Relaxed point defects in Mg3BeS4 (I-42m)

Each is one defect in a periodic cell, named by the atoms that it adds and removes. Nearby atoms may have rearranged, and its site needn't be the most stable one. Unless it was free, the lattice is the bulk crystal's, which may come from another functional.

S in place of one Be atom (Be5Mg18S25, charge -4), loosely relaxed in r2SCAN:
48
Lattice="2.7414 -8.2243 -5.4187 2.7414 8.2243 -5.4187 8.2243 -2.7414 5.4187" pbc="T T T"
Mg 8.148 -0.038 -8.142
S 4.103 -1.717 -7.359
S 9.83 -1.208 -6.806
S 6.767 1.282 -6.765
S 4.295 4.222 -6.74
S 6.786 -4.175 -6.42
Mg 8.421 -2.737 -5.531
Be 5.49 -5.46 -5.292
Mg 13.616 -2.898 -5.253
Be 5.509 5.421 -5.347
Mg 3.165 -2.193 -5.247
S 9.663 -4.385 -4.34
S 12.134 -1.252 -4.167
S 4.478 -0.472 -4.177
S 9.776 1.245 -4.201
S 6.748 -6.745 -4.096
S 4.266 -4.186 -4.142
S 6.711 4.122 -4.123
S 4.211 6.527 -4.11
S 7.433 -1.585 -3.882
S 3.171 2.376 -3.421
Mg 10.878 -2.908 -2.874
Mg 5.41 -2.337 -2.924
Mg 2.741 4.883 -2.946
Mg 2.821 -5.512 -2.787
Mg 2.772 0.04 -2.666
Mg 8.24 -5.435 -2.642
Mg 8.445 -0.038 -2.6
Mg 5.33 2.732 -2.648
S 6.878 1.408 -1.422
S 9.415 3.982 -1.329
S 9.567 -6.939 -1.247
S 6.915 -3.933 -1.234
S 9.621 -1.679 -1.203
S 3.96 -1.533 -1.018
S 1.399 1.387 -0.968
Mg 10.963 -0.011 -0.207
Be 8.068 2.706 -0.195
Be 8.322 -8.17 -0.091
Mg 5.474 -5.532 -0.09
Be 8.197 -2.785 0.016
Mg 5.486 0.011 0.045
S 9.249 1.442 0.801
S 9.338 -3.953 1.325
S 7.056 -1.437 1.253
Mg 5.531 -2.735 2.579
Mg 8.228 -5.501 2.695
Mg 8.455 0.042 2.719

S in place of one Be atom (Be5Mg18S25, charge -1, atomic moments summing to 0.6 μB), relaxed in r2SCAN:
48
Lattice="2.7414 -8.2243 -5.4187 2.7414 8.2243 -5.4187 8.2243 -2.7414 5.4187" pbc="T T T"
Mg 5.435 -2.715 -8.134
S 4.16 -1.3 -6.751
S 9.779 -1.217 -6.8
S 6.8 1.34 -6.794
S 6.707 -4.253 -6.737
S 4.238 4.278 -6.719
Mg 8.495 -2.968 -5.744
Be 5.465 -5.438 -5.434
Mg 13.654 -2.731 -5.392
Be 5.442 5.499 -5.41
S 6.731 -6.665 -4.223
S 9.786 -4.293 -4.199
S 4.214 -4.185 -4.224
S 12.158 -1.208 -4.188
S 9.691 1.236 -4.214
S 6.698 4.251 -4.176
S 4.213 6.734 -4.179
S 3.969 1.411 -4.053
S 7.286 -1.882 -3.998
S 5.761 -0.382 -4.03
Mg 5.464 -8.154 -2.76
Mg 8.201 0.006 -2.764
Mg 5.449 2.718 -2.766
Mg 2.768 -5.473 -2.745
Mg 8.177 -5.403 -2.728
Mg 5.402 -2.728 -2.7
Mg 10.963 -2.742 -2.706
Mg 2.644 0.019 -2.657
S 9.412 -6.943 -1.282
S 9.457 -1.474 -1.264
S 6.992 1.524 -1.285
S 9.456 3.996 -1.293
S 6.95 -3.952 -1.2
S 3.936 -1.475 -1.202
S 1.42 1.534 -1.201
Mg 5.437 -5.492 -0.059
Mg 10.942 -5.433 -0.067
Mg 10.927 0.06 -0.083
Be 8.209 -8.211 -0.044
Be 8.227 -2.705 -0.02
Mg 5.477 0.049 -0.024
Be 8.251 2.722 -0.024
S 9.431 -3.965 1.24
S 7.007 -1.435 1.209
S 9.465 1.508 1.205
Mg 5.535 -2.727 2.604
Mg 8.199 -5.488 2.657
Mg 8.219 0.059 2.707

S in place of one Be atom (Be5Mg18S25, charge -3, atomic moments summing to 0.6 μB), relaxed in r2SCAN:
48
Lattice="2.7414 -8.2243 -5.4187 2.7414 8.2243 -5.4187 8.2243 -2.7414 5.4187" pbc="T T T"
Mg 5.418 -0.155 -10.674
Mg 8.147 -0.031 -8.126
S 4.172 -1.651 -7.319
S 9.798 -1.209 -6.753
S 4.273 4.264 -6.751
S 6.766 1.287 -6.74
S 6.749 -4.225 -6.46
Mg 8.295 -2.701 -5.522
Be 5.506 -5.511 -5.291
Mg 3.207 -2.325 -5.29
Be 5.494 5.425 -5.338
S 9.625 -4.281 -4.313
S 12.161 -1.244 -4.182
S 4.639 -0.561 -4.185
S 9.782 1.266 -4.205
S 6.775 -6.763 -4.08
S 4.278 -4.242 -4.117
S 6.722 4.138 -4.135
S 4.218 6.526 -4.095
S 7.092 -1.451 -3.986
S 3.252 2.264 -3.581
Mg 2.73 4.891 -2.952
Mg 10.942 -2.88 -2.857
Mg 2.788 -5.524 -2.745
Mg 5.4 -2.569 -2.724
Mg 8.337 0.009 -2.703
Mg 5.341 2.745 -2.688
Mg 8.285 -5.474 -2.641
Mg 2.85 0.039 -2.622
S 6.874 1.442 -1.397
S 9.53 -1.612 -1.328
S 9.436 3.972 -1.318
S 9.601 -6.949 -1.225
S 6.97 -3.955 -1.23
S 3.976 -1.532 -1.003
S 1.441 1.376 -0.987
Mg 10.828 0.102 -0.274
Be 8.049 2.76 -0.158
Be 8.327 -8.17 -0.077
Mg 5.476 -5.524 -0.09
Be 8.248 -2.757 -0.004
Mg 5.526 0 0.074
S 9.182 1.468 0.904
S 9.486 -3.912 1.265
S 7.065 -1.493 1.27
Mg 8.273 -5.433 2.639
Mg 5.503 -2.74 2.63
Mg 8.42 -0.019 2.744

Mg in place of one S atom (Be6Mg19S23, charge +2), relaxed in r2SCAN:
48
Lattice="2.7414 -8.2243 -5.4187 2.7414 8.2243 -5.4187 8.2243 -2.7414 5.4187" pbc="T T T"
Mg 5.447 -2.778 -8.189
Mg 8.039 0.117 -8.177
Mg 5.626 2.544 -8.158
S 6.679 -4.26 -6.727
S 4.149 -1.308 -6.715
S 9.526 -1.136 -6.651
S 4.372 4.058 -6.647
Mg 7.295 1.752 -5.589
Be 5.446 -5.511 -5.486
Mg 8.14 -2.78 -5.449
Mg 2.753 2.732 -5.383
Be 5.154 -0.301 -5.265
S 9.714 -4.248 -4.273
S 9.587 1.349 -4.262
S 6.665 -6.749 -4.239
S 4.217 -4.277 -4.231
S 6.689 -1.191 -4.219
S 12.178 -1.235 -4.234
S 4.242 1.186 -4.168
S 6.833 4.079 -4.245
S 4.227 6.674 -4.222
Mg 8.21 -5.523 -2.828
Mg 5.429 -2.784 -2.76
Mg 10.943 -2.758 -2.808
Mg 2.658 -0.064 -2.716
Mg 8.207 0.008 -2.687
Mg 5.476 2.709 -2.659
Mg 11.098 2.548 -2.591
Mg 8.035 5.594 -2.577
S 7.094 -3.893 -1.407
S 9.436 3.932 -1.418
S 9.388 -7.042 -1.347
S 3.94 -1.566 -1.298
S 9.549 -1.443 -1.309
S 1.452 1.473 -1.314
S 6.937 1.433 -1.239
Be 8.315 -2.658 -0.193
Be 8.168 -8.2 -0.063
Mg 10.877 -5.603 -0.063
Be 8.188 2.706 -0.071
Be 2.777 -2.807 -0.032
Mg 5.399 -0.061 -0.029
Mg 6.61 -4.356 0.894
S 9.348 -4.066 1.201
S 6.903 -1.651 1.204
S 9.419 1.479 1.191
Mg 8.18 -0.056 2.638
Mg 8.185 -2.781 5.338

Mg in place of one S atom (Be6Mg19S23, charge +4), loosely relaxed in r2SCAN:
48
Lattice="2.7414 -8.2243 -5.4187 2.7414 8.2243 -5.4187 8.2243 -2.7414 5.4187" pbc="T T T"
Mg 5.385 -2.739 -8.237
S 4.213 -1.239 -6.708
S 9.492 -1.119 -6.743
S 4.347 4.031 -6.683
S 6.563 -4.089 -6.641
Be 5.412 -5.486 -5.526
Mg 8.161 -2.713 -5.446
Mg 2.798 2.755 -5.32
Be 5.055 -0.413 -5.096
S 6.757 -6.703 -4.385
S 12.056 -1.301 -4.365
S 4.156 6.604 -4.354
S 9.704 -4.257 -4.337
S 4.23 -4.236 -4.253
S 6.751 -1.096 -4.17
S 9.573 1.306 -4.216
Mg 7.021 1.527 -4.167
S 6.771 4.079 -4.181
S 4.367 1.243 -4.101
Mg 5.672 -8.434 -3.234
Mg 2.478 -5.329 -3.149
Mg 8.238 -5.529 -2.86
Mg 10.944 -2.815 -2.83
Mg 5.448 -2.803 -2.727
Mg 2.661 -0.082 -2.692
Mg 11.047 2.606 -2.567
Mg 8.108 5.585 -2.585
Mg 8.453 -0.182 -2.511
Mg 5.342 2.905 -2.437
S 7.187 -3.85 -1.467
S 1.464 1.509 -1.351
S 7.012 1.455 -1.444
S 9.432 3.953 -1.407
S 9.386 -7.029 -1.35
S 3.961 -1.581 -1.291
S 9.716 -1.567 -1.155
Be 8.105 -8.183 -0.15
Mg 5.513 -0.06 -0.154
Mg 10.888 -5.543 -0.131
Be 2.764 -2.847 -0.099
Be 8.36 -2.711 -0.107
Be 8.225 2.744 -0.119
Mg 6.485 -4.455 0.698
S 9.378 -4.102 1.23
S 6.913 -1.653 1.163
S 9.386 1.481 1.155
Mg 8.155 -0.05 2.609
Mg 8.184 -2.753 5.255

Mg in place of one S atom (Be6Mg19S23, charge -2), relaxed in r2SCAN:
48
Lattice="2.7414 -8.2243 -5.4187 2.7414 8.2243 -5.4187 8.2243 -2.7414 5.4187" pbc="T T T"
Mg 5.511 0.063 -10.615
Mg 5.495 -2.642 -8.127
S 6.757 -4.22 -6.788
S 9.445 -1.052 -6.782
S 4.463 3.99 -6.732
S 4.102 -1.296 -6.649
Mg 6.632 1.253 -6.258
Be 5.497 -5.433 -5.557
Mg 8.143 -2.681 -5.457
Be 10.758 0.069 -5.501
Be 5.589 5.309 -5.43
Mg 2.87 2.731 -5.35
Be 5.249 -0.269 -5.131
S 6.804 -6.668 -4.389
S 4.243 -4.174 -4.394
S 11.976 -1.194 -4.333
S 4.283 6.549 -4.323
S 9.725 -4.184 -4.231
S 9.755 1.298 -4.079
S 6.848 4.271 -4.066
S 6.621 -1.445 -3.983
S 4.124 1.141 -3.955
Mg 5.182 -7.937 -3.07
Mg 2.97 -5.777 -3.105
Mg 8.188 -5.456 -2.807
Mg 8.198 -0.028 -2.763
Mg 5.561 2.695 -2.756
Mg 10.96 -2.681 -2.706
Mg 5.422 -3.056 -2.597
Mg 11.059 2.653 -2.552
Mg 8.192 5.616 -2.572
Mg 2.678 -0.087 -2.528
S 9.343 -6.986 -1.331
S 7.05 1.496 -1.254
S 7.279 -3.848 -1.238
S 4.038 -1.607 -1.219
S 9.545 -1.398 -1.193
S 1.426 1.515 -1.237
S 9.523 4.039 -1.204
Mg 10.815 -5.499 -0.05
Mg 5.546 -0.041 -0.062
Mg 5.76 -5.259 -0.019
Be 8.267 2.788 -0.012
Be 8.356 -2.653 0.076
S 9.506 1.536 1.241
S 7.008 -1.474 1.295
S 9.461 -4.008 1.355
Mg 8.231 0.065 2.71

Mg in place of one S atom (Be6Mg19S23, charge -4), loosely relaxed in r2SCAN:
48
Lattice="2.7414 -8.2243 -5.4187 2.7414 8.2243 -5.4187 8.2243 -2.7414 5.4187" pbc="T T T"
Mg 5.473 0.079 -10.405
Mg 5.486 -2.417 -8.142
Mg 5.858 0.318 -7.039
S 9.749 -1.191 -6.946
S 4.287 4.265 -6.832
S 6.699 -4.081 -6.713
S 3.961 -1.429 -6.274
Mg 7.6 -1.838 -5.945
Mg 3.692 2.053 -5.867
Mg 7.89 2.341 -5.875
Be 5.501 -5.395 -5.524
Be 5.196 -0.288 -4.827
S 6.848 -6.631 -4.385
S 11.994 -0.951 -4.389
S 4.463 6.591 -4.382
S 9.528 1.242 -4.273
S 6.789 4.045 -4.265
S 4.242 -4.255 -4.239
S 9.824 -4.045 -4.187
S 6.675 -1.336 -3.758
S 4.148 1.127 -3.666
Mg 5.46 -8.07 -2.927
Mg 8.29 -5.3 -2.878
Mg 2.784 -5.596 -2.832
Mg 11.258 -2.674 -2.725
Mg 10.774 2.66 -2.666
Mg 5.467 -3.007 -2.585
Mg 8.341 -0.045 -2.585
Mg 5.523 2.817 -2.582
Mg 2.54 -0.14 -2.44
S 9.364 -6.926 -1.426
S 7.052 -4.084 -1.175
S 4.07 -1.593 -1.243
S 9.625 -1.545 -1.173
S 1.385 1.535 -1.155
S 7.113 1.563 -1.204
S 9.527 4.091 -1.177
Be 8.054 -8.121 -0.231
Be 2.842 -2.891 -0.103
Mg 5.571 0.002 -0.109
Be 8.283 -2.768 -0.009
Mg 10.698 -5.667 0.147
Be 8.302 2.871 0.148
S 7.033 -1.48 1.207
S 9.536 1.637 1.31
S 9.336 -4.038 1.387
Mg 5.517 -2.816 2.624
Mg 8.295 0.094 2.657

Mg in place of one S atom (Be6Mg19S23, charge +3, atomic moments summing to 0.2 μB), relaxed in r2SCAN:
48
Lattice="2.7414 -8.2243 -5.4187 2.7414 8.2243 -5.4187 8.2243 -2.7414 5.4187" pbc="T T T"
Mg 5.438 -2.779 -8.188
S 6.667 -4.225 -6.702
S 4.153 -1.296 -6.721
S 9.535 -1.164 -6.673
S 4.358 4.065 -6.665
Be 5.438 -5.501 -5.506
Mg 8.153 -2.774 -5.437
Mg 2.766 2.76 -5.355
Be 5.042 -0.398 -5.173
Mg 7.119 1.585 -5.155
S 6.672 -6.725 -4.258
S 4.239 -4.231 -4.253
S 9.722 -4.24 -4.274
S 12.151 -1.249 -4.278
S 9.562 1.344 -4.273
S 6.822 4.038 -4.255
S 4.211 6.636 -4.262
S 6.725 -1.096 -4.246
S 4.305 1.216 -4.166
Mg 5.455 -8.259 -2.909
Mg 2.742 -5.511 -2.9
Mg 8.227 -5.517 -2.84
Mg 5.448 -2.752 -2.759
Mg 10.938 -2.751 -2.808
Mg 2.657 -0.062 -2.711
Mg 8.271 -0.004 -2.604
Mg 11.07 2.582 -2.596
Mg 5.472 2.746 -2.575
Mg 8.076 5.548 -2.576
S 7.153 -3.833 -1.467
S 9.374 -7.046 -1.353
S 9.437 3.918 -1.389
S 3.95 -1.559 -1.299
S 9.604 -1.446 -1.263
S 1.458 1.482 -1.318
S 6.955 1.437 -1.231
Be 8.339 -2.649 -0.172
Be 8.15 -8.198 -0.093
Mg 10.856 -5.588 -0.097
Be 2.781 -2.818 -0.065
Mg 5.423 -0.063 -0.033
Be 8.203 2.709 -0.048
Mg 6.573 -4.383 0.763
S 9.354 -4.067 1.198
S 6.901 -1.667 1.199
S 9.414 1.475 1.21
Mg 8.167 -0.066 2.635
Mg 8.187 -2.786 5.311

Mg in place of one S atom (Be6Mg19S23, charge +1, atomic moments summing to 0.3 μB), relaxed in r2SCAN:
48
Lattice="2.7414 -8.2243 -5.4187 2.7414 8.2243 -5.4187 8.2243 -2.7414 5.4187" pbc="T T T"
Mg 5.454 -2.725 -8.152
S 6.707 -4.239 -6.743
S 4.246 -1.191 -6.672
S 9.487 -1.095 -6.701
S 4.392 3.992 -6.664
Mg 7.196 1.697 -5.69
Be 5.461 -5.485 -5.519
Mg 8.138 -2.745 -5.432
Be 5.505 5.379 -5.447
Mg 2.777 2.702 -5.339
Be 5.334 -0.123 -5.193
S 6.715 -6.734 -4.316
S 4.207 -4.246 -4.308
S 9.739 -4.222 -4.266
S 12.135 -1.221 -4.272
S 9.584 1.327 -4.261
S 4.224 6.658 -4.253
S 6.817 4.078 -4.227
S 6.675 -1.315 -4.097
S 4.133 1.151 -4.033
Mg 8.21 -5.515 -2.854
Mg 5.24 -8.006 -2.839
Mg 2.955 -5.739 -2.826
Mg 10.974 -2.735 -2.77
Mg 5.401 -2.859 -2.735
Mg 2.603 -0.105 -2.659
Mg 8.192 -0.025 -2.713
Mg 5.469 2.667 -2.675
Mg 11.098 2.492 -2.593
Mg 8.012 5.598 -2.582
S 9.396 -7.007 -1.353
S 7.095 -3.929 -1.378
S 9.441 3.928 -1.427
S 3.927 -1.606 -1.28
S 9.54 -1.447 -1.277
S 1.42 1.478 -1.291
S 6.972 1.436 -1.24
Be 8.305 -2.675 -0.168
Be 8.141 -8.18 -0.09
Mg 10.922 -5.515 -0.114
Mg 5.42 -0.077 -0.075
Be 8.206 2.712 -0.061
Mg 10.907 5.445 -0.059
Mg 6.569 -4.411 0.898
S 9.332 -4.09 1.213
S 6.902 -1.645 1.209
S 9.442 1.495 1.212
Mg 8.178 -0.042 2.639

Mg in place of one S atom (Be6Mg19S23, charge -1, atomic moments summing to 0.3 μB), relaxed in r2SCAN:
48
Lattice="2.7414 -8.2243 -5.4187 2.7414 8.2243 -5.4187 8.2243 -2.7414 5.4187" pbc="T T T"
Mg 5.483 0.018 -10.721
Mg 5.501 -2.698 -8.151
S 6.758 -4.225 -6.764
S 9.45 -1.026 -6.777
S 4.142 -1.3 -6.667
S 4.488 3.964 -6.73
Mg 6.628 1.294 -6.212
Be 5.51 -5.431 -5.518
Mg 8.186 -2.695 -5.477
Be 10.794 0.071 -5.505
Mg 2.828 2.731 -5.394
Be 5.577 5.33 -5.443
Be 5.179 -0.326 -5.109
S 11.985 -1.249 -4.373
S 4.241 6.55 -4.35
S 6.777 -6.669 -4.324
S 4.267 -4.182 -4.312
S 9.724 -4.2 -4.227
S 6.679 -1.357 -4.057
S 4.168 1.17 -4.024
S 9.844 1.273 -4.03
S 6.818 4.344 -4.033
Mg 5.162 -8.001 -3.07
Mg 2.907 -5.805 -3.134
Mg 8.198 -5.455 -2.783
Mg 10.952 -2.698 -2.725
Mg 8.234 0.007 -2.735
Mg 5.57 2.722 -2.745
Mg 5.459 -2.902 -2.639
Mg 2.687 -0.044 -2.575
Mg 8.198 5.652 -2.562
Mg 11.123 2.665 -2.543
S 9.385 -6.974 -1.319
S 9.5 4.004 -1.254
S 7.154 -3.902 -1.231
S 4.015 -1.569 -1.234
S 9.518 -1.448 -1.212
S 1.447 1.526 -1.231
S 7.027 1.49 -1.247
Mg 10.856 -5.508 -0.021
Mg 5.521 -0.029 -0.03
Be 8.257 2.774 -0.023
Be 8.302 -2.685 0.051
Mg 5.752 -5.276 0.199
S 9.497 1.518 1.223
S 9.468 -3.994 1.325
S 7.003 -1.481 1.285
Mg 8.234 0.049 2.699

Mg in place of one S atom (Be6Mg19S23, charge -3, atomic moments summing to 0.3 μB), loosely relaxed in r2SCAN:
48
Lattice="2.7414 -8.2243 -5.4187 2.7414 8.2243 -5.4187 8.2243 -2.7414 5.4187" pbc="T T T"
Mg 5.447 0.059 -10.41
Mg 5.513 -2.428 -8.154
Mg 5.43 2.655 -8.25
Mg 5.866 0.384 -6.98
S 9.696 -1.214 -6.904
S 4.271 4.296 -6.808
S 6.705 -4.119 -6.723
S 4.037 -1.436 -6.287
Mg 3.636 2.085 -5.868
Mg 7.975 2.436 -5.866
Be 5.48 -5.426 -5.509
Mg 8.174 -2.547 -5.527
Be 5.058 -0.288 -4.818
S 6.834 -6.639 -4.365
S 11.975 -0.963 -4.407
S 4.472 6.612 -4.363
S 9.55 1.284 -4.279
S 6.79 4.062 -4.275
S 4.251 -4.283 -4.192
S 9.745 -4.003 -4.213
S 6.733 -1.278 -3.975
S 4.08 1.127 -3.676
Mg 5.472 -8.085 -2.908
Mg 8.251 -5.321 -2.851
Mg 5.502 -2.872 -2.684
Mg 11.298 -2.643 -2.711
Mg 10.777 2.687 -2.669
Mg 8.333 -0.019 -2.625
Mg 5.511 2.784 -2.646
Mg 2.489 -0.146 -2.426
S 9.352 -6.91 -1.411
S 4.075 -1.569 -1.265
S 7.017 -4.02 -1.227
S 9.596 -1.543 -1.21
S 7.086 1.566 -1.231
S 9.494 4.104 -1.185
S 1.353 1.538 -1.139
Be 8.036 -8.103 -0.222
Be 2.859 -2.874 -0.102
Mg 5.561 0.014 -0.101
Be 8.268 -2.75 -0.023
Mg 10.739 -5.668 0.15
Be 8.273 2.872 0.089
S 7.03 -1.463 1.205
S 9.335 -4.037 1.348
S 9.472 1.698 1.325
Mg 5.513 -2.786 2.608
Mg 8.278 0.107 2.663

Mg in place of one S atom (Be6Mg19S23, charge -5, atomic moments summing to 0.2 μB), relaxed in r2SCAN:
48
Lattice="2.7414 -8.2243 -5.4187 2.7414 8.2243 -5.4187 8.2243 -2.7414 5.4187" pbc="T T T"
Mg 5.458 0.055 -10.238
Mg 5.382 -2.365 -8.213
Mg 5.851 0.28 -7.063
S 9.744 -1.147 -6.949
S 6.643 -4.066 -6.767
S 4.319 4.241 -6.842
S 3.934 -1.414 -6.186
Mg 7.58 -1.849 -5.982
Mg 3.75 1.996 -5.925
Mg 7.852 2.361 -5.867
Be 5.49 -5.403 -5.553
Be 5.196 -0.283 -4.819
S 6.858 -6.621 -4.409
S 12.005 -0.891 -4.355
S 4.493 6.56 -4.367
S 4.279 -4.248 -4.261
S 9.527 1.269 -4.261
S 9.746 -4.041 -4.244
S 6.803 4.078 -4.223
S 6.679 -1.35 -3.76
S 4.144 1.145 -3.669
Mg 5.424 -8.026 -2.965
Mg 8.278 -5.298 -2.878
Mg 2.906 -5.623 -2.826
Mg 11.318 -2.766 -2.806
Mg 5.475 -3.041 -2.564
Mg 8.358 -0.064 -2.598
Mg 10.778 2.655 -2.631
Mg 5.506 2.84 -2.586
Mg 2.543 -0.131 -2.431
S 9.366 -6.91 -1.422
S 7.101 -4.057 -1.159
S 4.079 -1.594 -1.248
S 9.666 -1.568 -1.21
S 7.105 1.558 -1.239
S 9.523 4.093 -1.166
S 1.362 1.514 -1.141
Be 8.057 -8.098 -0.204
Be 2.856 -2.903 -0.093
Mg 5.579 0.005 -0.119
Be 8.32 -2.755 -0.013
Be 8.28 2.882 0.142
Mg 10.687 -5.684 0.196
S 7.035 -1.476 1.204
S 9.476 1.601 1.287
S 9.327 -4.034 1.415
Mg 5.525 -2.796 2.655
Mg 8.285 0.08 2.676

Be in place of one S atom (Be7Mg18S23, charge +2), relaxed in r2SCAN:
48
Lattice="2.7414 -8.2243 -5.4187 2.7414 8.2243 -5.4187 8.2243 -2.7414 5.4187" pbc="T T T"
S 6.764 -1.207 -9.214
Mg 5.473 -2.896 -8.073
Be 5.433 -0.045 -8.125
Mg 8.152 0.303 -7.874
S 4.288 -1.193 -6.676
S 9.701 -1.188 -6.658
S 4.31 4.234 -6.684
S 6.756 -4.278 -6.628
Be 5.504 -5.494 -5.38
Mg 8.231 -2.744 -5.428
Mg 2.75 2.763 -5.438
Be 5.341 -0.13 -5.217
S 9.746 -4.225 -4.192
S 6.759 -1.191 -4.199
S 4.269 1.272 -4.188
S 9.725 1.267 -4.18
S 6.73 4.236 -4.18
S 6.707 -6.726 -4.129
S 4.278 -4.226 -4.15
S 12.503 -1.449 -3.803
Mg 8.233 -5.452 -2.757
Mg 5.531 -2.71 -2.727
Mg 10.817 -2.745 -2.659
Mg 2.74 0.027 -2.719
Mg 8.212 0.045 -2.681
Mg 5.505 2.732 -2.677
Mg 3.065 -5.543 -2.477
S 9.473 -6.985 -1.276
S 7.018 -3.954 -1.273
S 4.004 -1.476 -1.258
S 1.525 1.529 -1.259
S 9.481 3.993 -1.275
S 9.437 -1.451 -1.227
S 6.989 1.518 -1.222
Be 3.02 -2.964 -0.255
Be 7.992 -7.957 -0.244
Mg 5.527 -5.43 -0.029
Be 8.22 -2.715 0.001
Be 8.25 2.761 -0.011
Mg 10.92 -5.561 0.08
Mg 5.487 0.022 0.053
S 9.5 -3.957 1.216
S 6.984 -1.507 1.245
S 9.475 1.507 1.234
Mg 8.277 -5.443 2.688
Mg 5.492 -2.701 2.704
Mg 8.244 -0.022 2.671
Mg 8.247 -2.722 5.325

Be in place of one S atom (Be7Mg18S23, charge +4), loosely relaxed in r2SCAN:
48
Lattice="2.7414 -8.2243 -5.4187 2.7414 8.2243 -5.4187 8.2243 -2.7414 5.4187" pbc="T T T"
S 6.64 -1.298 -9.252
Be 5.202 -0.288 -8.318
Mg 5.426 -3.018 -7.991
S 4.279 -1.182 -6.678
S 6.796 -4.313 -6.609
S 9.69 -1.209 -6.555
S 4.329 4.223 -6.596
Be 5.497 -5.497 -5.437
Mg 8.197 -2.788 -5.36
Mg 2.733 2.757 -5.378
Be 5.186 -0.282 -5.018
S 6.72 -6.714 -4.179
S 9.753 -4.239 -4.17
S 4.295 -4.138 -4.242
S 6.755 -1.18 -4.176
S 4.267 1.263 -4.161
S 9.808 1.291 -4.102
S 6.747 4.307 -4.094
S 12.461 -1.548 -3.82
Mg 5.808 -8.469 -2.961
Mg 2.624 -5.154 -2.96
Mg 8.247 -5.487 -2.766
Mg 5.527 -2.696 -2.699
Mg 2.724 0.034 -2.702
Mg 8.218 0.08 -2.678
Mg 5.537 2.716 -2.673
Mg 10.698 -2.74 -2.597
Mg 8.258 5.554 -2.579
S 9.459 -7.008 -1.278
S 7.093 -3.908 -1.33
S 1.513 1.553 -1.274
S 9.491 3.972 -1.259
S 4.002 -1.464 -1.241
S 9.421 -1.388 -1.183
S 7.026 1.546 -1.223
Be 7.937 -7.87 -0.266
Be 3.118 -2.997 -0.263
Mg 10.88 -5.49 -0.021
Be 8.24 -2.671 -0.003
Mg 5.557 0.043 -0.014
Be 8.256 2.758 0.019
Mg 5.984 -4.969 0.447
S 9.484 -3.954 1.229
S 6.936 -1.543 1.255
S 9.45 1.498 1.256
Mg 8.211 -0.04 2.64
Mg 8.352 -5.423 2.799
Mg 8.255 -2.706 5.238

Be in place of one S atom (Be7Mg18S23, charge -2), relaxed in r2SCAN:
48
Lattice="2.7414 -8.2243 -5.4187 2.7414 8.2243 -5.4187 8.2243 -2.7414 5.4187" pbc="T T T"
Mg 5.365 2.651 -8.322
Mg 5.571 -2.743 -8.177
S 9.589 -1.157 -6.913
Be 5.694 0.783 -6.841
S 4.241 4.372 -6.846
S 6.793 -4.149 -6.6
S 4.531 -1.162 -6.597
Mg 3.686 2.182 -5.83
Mg 2.796 -2.668 -5.486
Mg 7.476 1.989 -5.521
Be 5.431 5.45 -5.474
Be 5.506 -5.407 -5.415
Mg 8.318 -2.613 -5.382
Be 5.562 0.05 -4.901
S 12.054 -1.146 -4.502
S 9.565 1.202 -4.284
S 6.619 4.084 -4.271
S 4.221 6.752 -4.283
S 6.741 -6.642 -4.2
S 4.233 -4.183 -4.201
S 9.846 -4.105 -4.119
S 6.826 -1.321 -3.911
S 4.212 1.102 -3.703
Mg 5.166 -7.962 -2.763
Mg 10.829 2.717 -2.844
Mg 8.233 -5.336 -2.744
Mg 11.273 -2.56 -2.675
Mg 5.486 -2.834 -2.582
Mg 5.515 2.753 -2.559
Mg 2.589 -0.124 -2.511
Mg 8.378 -0.043 -2.539
S 9.478 -6.888 -1.355
S 9.41 4.021 -1.346
S 6.966 -4.048 -1.169
S 9.65 -1.551 -1.153
S 4.014 -1.526 -1.155
S 7.062 1.511 -1.162
S 1.459 1.574 -1.222
Be 8.081 -8.154 -0.234
Be 8.243 -2.779 -0.038
Mg 5.494 0.032 0.033
Be 8.305 2.788 0.076
S 9.471 -4.015 1.238
S 7.006 -1.5 1.236
S 9.549 1.558 1.233
Mg 5.384 -2.766 2.557
Mg 8.276 0.078 2.622
Mg 8.156 -2.705 5.358

Be in place of one S atom (Be7Mg18S23, charge -4), loosely relaxed in r2SCAN:
48
Lattice="2.7414 -8.2243 -5.4187 2.7414 8.2243 -5.4187 8.2243 -2.7414 5.4187" pbc="T T T"
Mg 5.594 0.142 -10.247
Mg 5.486 2.562 -8.165
Mg 5.735 -2.057 -7.832
Be 6.046 0.496 -7.27
S 9.727 -1.286 -6.907
S 4.209 4.234 -6.836
S 6.759 -4.104 -6.667
S 3.875 -1.537 -6.312
Mg 7.458 1.914 -5.82
Be 5.522 -5.416 -5.458
Be 5.299 -0.175 -5.454
Mg 8.293 -2.608 -5.425
Mg 2.844 2.814 -5.332
S 11.996 -0.959 -4.373
S 4.49 6.539 -4.386
S 6.837 -6.661 -4.291
S 9.487 1.269 -4.333
S 6.797 4.008 -4.343
S 4.261 -4.288 -4.15
S 9.865 -4.048 -4.122
S 6.735 -1.275 -4.049
S 4.171 1.224 -3.974
Mg 5.39 -8.175 -2.849
Mg 8.29 -5.319 -2.808
Mg 5.548 -2.845 -2.696
Mg 8.285 -0.044 -2.674
Mg 10.756 2.701 -2.726
Mg 5.487 2.795 -2.676
Mg 2.648 -0.043 -2.597
Mg 11.597 -2.495 -2.458
S 9.353 -6.965 -1.391
S 4.07 -1.542 -1.306
S 7.062 -3.977 -1.25
S 9.607 -1.459 -1.199
S 1.459 1.529 -1.168
S 7.074 1.559 -1.232
S 9.527 4.082 -1.172
Be 8.023 -8.166 -0.211
Be 2.838 -2.905 -0.156
Be 8.269 -2.738 -0.056
Mg 5.542 0.015 -0.064
Be 8.317 2.867 0.096
Mg 10.686 -5.743 0.228
S 7.036 -1.457 1.219
S 9.584 1.639 1.342
S 9.339 -4.002 1.357
Mg 5.523 -2.854 2.584
Mg 8.294 0.087 2.709
